Relaxed structures: Ir(001) on CaWO4(001) (scheelite structure)

The metal film is strained to fit the substrate, and the learned potential PET-MAD placed it. DFT then relaxed the substrate's upper half and the film's two nearest planes, with the rest of the film rigid.

The strained film alone (60 Ir atoms), relaxed in r2SCAN+rVV10:
60
Lattice="-10.4331 0 0 -5.2165 -10.4331 0 0 0 29.3643" pbc="T T F"
Ir -6.082 -6.499 17.592
Ir -13.296 -9.45 17.726
Ir -6.752 -4.022 17.701
Ir -7.369 -1.468 17.683
Ir -5.457 -8.783 17.942
Ir -10.709 -9.963 18.005
Ir -8.117 -9.268 18.027
Ir -11.273 -7.145 18.038
Ir -8.624 -6.319 18.011
Ir -4.132 -4.89 18.003
Ir -11.937 -4.308 18.033
Ir -9.327 -3.55 18.002
Ir -4.807 -2.234 18.001
Ir -2.21 -1.571 18.036
Ir -9.977 -0.884 17.995
Ir -6.501 -10.321 19.822
Ir -9.654 -8.088 19.808
Ir -7.163 -7.613 19.81
Ir -12.83 -5.988 19.795
Ir -10.347 -5.393 19.795
Ir -11.042 -2.576 19.826
Ir -3.754 -0.471 19.847
Ir -12.107 -8.77 19.893
Ir -4.789 -6.736 19.886
Ir -7.928 -4.637 19.934
Ir -3.045 -3.277 19.856
Ir -14.512 -9.546 19.965
Ir -5.501 -3.909 19.962
Ir -8.601 -1.916 19.951
Ir -6.18 -1.176 19.971
Ir -10.525 -9.88 21.796
Ir -8.091 -9.185 21.796
Ir -5.656 -8.489 21.796
Ir -13.655 -7.794 21.796
Ir -11.221 -7.098 21.796
Ir -8.786 -6.403 21.796
Ir -6.352 -5.707 21.796
Ir -3.918 -5.012 21.796
Ir -11.916 -4.316 21.796
Ir -9.482 -3.62 21.796
Ir -7.047 -2.925 21.796
Ir -4.613 -2.229 21.796
Ir -2.179 -1.534 21.796
Ir -10.177 -0.838 21.796
Ir -7.743 -0.143 21.796
Ir -6.526 -10.228 23.713
Ir -14.525 -9.533 23.713
Ir -12.09 -8.837 23.713
Ir -9.656 -8.142 23.713
Ir -7.221 -7.446 23.713
Ir -4.787 -6.75 23.713
Ir -12.786 -6.055 23.713
Ir -10.351 -5.359 23.713
Ir -7.917 -4.664 23.713
Ir -5.482 -3.968 23.713
Ir -3.048 -3.273 23.713
Ir -11.047 -2.577 23.713
Ir -8.612 -1.882 23.713
Ir -6.178 -1.186 23.713
Ir -3.744 -0.491 23.713

The substrate's slab alone (16 Ca, 64 O and 16 W atoms), relaxed in r2SCAN+rVV10:
96
Lattice="-10.4331 0 0 -5.2165 -10.4331 0 0 0 29.3643" pbc="T T F"
O -11.581 -9.548 5.5
O -6.364 -9.548 5.5
O -9.28 -6.093 5.501
O -4.063 -6.093 5.501
O -11.581 -4.332 5.5
O -6.364 -4.332 5.5
O -9.28 -0.876 5.501
O -4.063 -0.876 5.501
W -10.431 -10.429 6.503
W -5.214 -10.429 6.503
Ca -13.039 -7.821 6.505
Ca -7.823 -7.821 6.505
W -10.431 -5.212 6.503
W -5.214 -5.212 6.503
Ca -7.823 -2.604 6.505
Ca -2.606 -2.604 6.505
O -14.734 -9.138 7.402
O -9.518 -9.138 7.402
O -11.346 -6.503 7.402
O -6.129 -6.503 7.402
O -9.518 -3.921 7.402
O -4.301 -3.921 7.402
O -6.129 -1.286 7.402
O -0.913 -1.286 7.402
O -12.176 -9.184 8.287
O -6.96 -9.184 8.287
O -8.688 -6.459 8.285
O -3.472 -6.459 8.285
O -12.176 -3.967 8.287
O -6.96 -3.967 8.287
O -8.688 -1.242 8.285
O -3.472 -1.242 8.285
W -13.04 -10.431 9.245
W -7.823 -10.431 9.245
Ca -10.432 -7.822 9.237
Ca -5.215 -7.822 9.237
W -7.823 -5.214 9.245
W -2.607 -5.214 9.245
Ca -10.432 -2.606 9.237
Ca -5.215 -2.606 9.237
O -14.3 -9.62 10.221
O -9.084 -9.62 10.221
O -11.782 -6.03 10.221
O -6.566 -6.03 10.221
O -9.084 -4.403 10.221
O -3.867 -4.403 10.221
O -6.566 -0.813 10.221
O -1.349 -0.813 10.221
O -11.807 -8.645 11.102
O -6.59 -8.645 11.102
O -9.058 -7.005 11.101
O -3.841 -7.005 11.101
O -11.807 -3.428 11.102
O -6.59 -3.428 11.102
O -9.058 -1.788 11.101
O -3.841 -1.788 11.101
W -13.04 -7.824 12.097
W -7.824 -7.824 12.097
Ca -10.432 -5.216 12.074
Ca -5.215 -5.216 12.074
W -7.824 -2.608 12.097
W -2.607 -2.608 12.097
Ca -5.215 0.001 12.074
Ca 0.001 0.001 12.074
O -13.923 -9.073 13.041
O -8.707 -9.073 13.041
O -12.158 -6.575 13.04
O -6.941 -6.575 13.04
O -8.707 -3.857 13.041
O -3.49 -3.857 13.041
O -6.941 -1.358 13.04
O -1.725 -1.358 13.04
O -11.36 -9.107 13.908
O -6.143 -9.107 13.908
O -9.503 -6.541 13.908
O -4.287 -6.541 13.908
O -11.36 -3.89 13.908
O -6.143 -3.89 13.908
O -9.503 -1.325 13.908
O -4.287 -1.325 13.908
W -10.43 -7.825 14.806
W -5.214 -7.825 14.806
Ca -13.039 -5.216 14.812
Ca -7.823 -5.216 14.812
W -10.43 -2.608 14.806
W -5.214 -2.608 14.806
Ca -7.823 0 14.812
Ca -2.606 0 14.812
O -14.506 -8.713 15.811
O -9.29 -8.713 15.811
O -11.57 -6.937 15.812
O -6.353 -6.937 15.812
O -9.29 -3.496 15.811
O -4.073 -3.496 15.811
O -6.353 -1.72 15.812
O -1.137 -1.72 15.812

The strained film alone (60 Ir atoms), relaxed in r2SCAN+rVV10:
60
Lattice="-10.4331 0 0 -5.2165 -10.4331 0 0 0 29.3643" pbc="T T F"
Ir -5.679 -9.884 18.159
Ir -13.678 -9.188 18.159
Ir -11.243 -8.492 18.159
Ir -8.809 -7.797 18.159
Ir -6.375 -7.101 18.159
Ir -3.94 -6.406 18.159
Ir -11.939 -5.71 18.159
Ir -9.504 -5.015 18.159
Ir -7.07 -4.319 18.159
Ir -4.636 -3.624 18.159
Ir -2.201 -2.928 18.159
Ir -10.2 -2.233 18.159
Ir -7.766 -1.537 18.159
Ir -5.331 -0.842 18.159
Ir -2.897 -0.146 18.159
Ir -12.112 -10.231 19.992
Ir -9.678 -9.536 19.992
Ir -7.243 -8.84 19.992
Ir -4.809 -8.144 19.992
Ir -12.807 -7.449 19.992
Ir -10.373 -6.753 19.992
Ir -7.939 -6.058 19.992
Ir -5.504 -5.362 19.992
Ir -3.07 -4.667 19.992
Ir -11.069 -3.971 19.992
Ir -8.634 -3.276 19.992
Ir -6.2 -2.58 19.992
Ir -3.765 -1.885 19.992
Ir -1.331 -1.189 19.992
Ir -9.33 -0.493 19.992
Ir -5.678 -9.882 21.931
Ir -13.677 -9.187 21.931
Ir -11.242 -8.491 21.931
Ir -8.808 -7.795 21.931
Ir -6.373 -7.1 21.931
Ir -3.939 -6.404 21.931
Ir -11.938 -5.709 21.931
Ir -9.503 -5.013 21.931
Ir -7.069 -4.318 21.931
Ir -4.635 -3.622 21.931
Ir -2.2 -2.927 21.931
Ir -10.199 -2.231 21.931
Ir -7.765 -1.536 21.931
Ir -5.33 -0.84 21.931
Ir -2.896 -0.145 21.931
Ir -12.112 -10.23 23.848
Ir -9.677 -9.534 23.848
Ir -7.243 -8.839 23.848
Ir -4.808 -8.143 23.848
Ir -12.807 -7.448 23.848
Ir -10.373 -6.752 23.848
Ir -7.938 -6.057 23.848
Ir -5.504 -5.361 23.848
Ir -3.07 -4.666 23.848
Ir -11.068 -3.97 23.848
Ir -8.634 -3.275 23.848
Ir -6.2 -2.579 23.848
Ir -3.765 -1.883 23.848
Ir -1.331 -1.188 23.848
Ir -9.329 -0.492 23.848
